Relaxed structures: AgIn3P2Se2

In AgIn3P2Se2, every P atom was replaced by N or Sb. Each began in the structure of AgIn3P2Se2, and the atoms and the lattice relaxed within its symmetry.

AgIn3P2Se2 (P-4m2), relaxed in PBEsol (VASP):
{"group": "P-4m2", "cell": {"a": 4.177, "c": 12.078}, "sites": [["Ag", "1a", 0, 0, 0], ["In", "1d", 0, 0, 0.5], ["In", "2f", 0.5, 0.5, 0.2584], ["P", "2g", 0, 0.5, 0.3789], ["Se", "2g", 0, 0.5, 0.872]]}

AgIn3P2Se2 (P-4m2), relaxed in SG4 (VASP):
{"group": "P-4m2", "cell": {"a": 4.17, "c": 12.087}, "sites": [["Ag", "1a", 0, 0, 0], ["In", "1d", 0, 0, 0.5], ["In", "2f", 0.5, 0.5, 0.259], ["P", "2g", 0, 0.5, 0.3792], ["Se", "2g", 0, 0.5, 0.8713]]}

AgIn3N2Se2 (P-4m2), relaxed in PBEsol (VASP):
{"group": "P-4m2", "cell": {"a": 3.789, "c": 11.479}, "sites": [["Ag", "1a", 0, 0, 0], ["In", "1d", 0, 0, 0.5], ["In", "2f", 0.5, 0.5, 0.304], ["N", "2g", 0, 0.5, 0.4029], ["Se", "2g", 0, 0.5, 0.8471]]}

AgIn3N2Se2 (P-4m2), relaxed in SG4 (VASP):
{"group": "P-4m2", "cell": {"a": 3.786, "c": 11.466}, "sites": [["Ag", "1a", 0, 0, 0], ["In", "1d", 0, 0, 0.5], ["In", "2f", 0.5, 0.5, 0.3049], ["N", "2g", 0, 0.5, 0.4033], ["Se", "2g", 0, 0.5, 0.8465]]}

AgIn3Sb2Se2 (P-4m2), relaxed in PBEsol (VASP):
{"group": "P-4m2", "cell": {"a": 4.484, "c": 12.293}, "sites": [["Ag", "1a", 0, 0, 0], ["In", "1d", 0, 0, 0.5], ["In", "2f", 0.5, 0.5, 0.2288], ["Sb", "2g", 0, 0.5, 0.3642], ["Se", "2g", 0, 0.5, 0.8899]]}

AgIn3Sb2Se2 (P-4m2), relaxed in SG4 (VASP):
{"group": "P-4m2", "cell": {"a": 4.481, "c": 12.283}, "sites": [["Ag", "1a", 0, 0, 0], ["In", "1d", 0, 0, 0.5], ["In", "2f", 0.5, 0.5, 0.2288], ["Sb", "2g", 0, 0.5, 0.3642], ["Se", "2g", 0, 0.5, 0.8897]]}
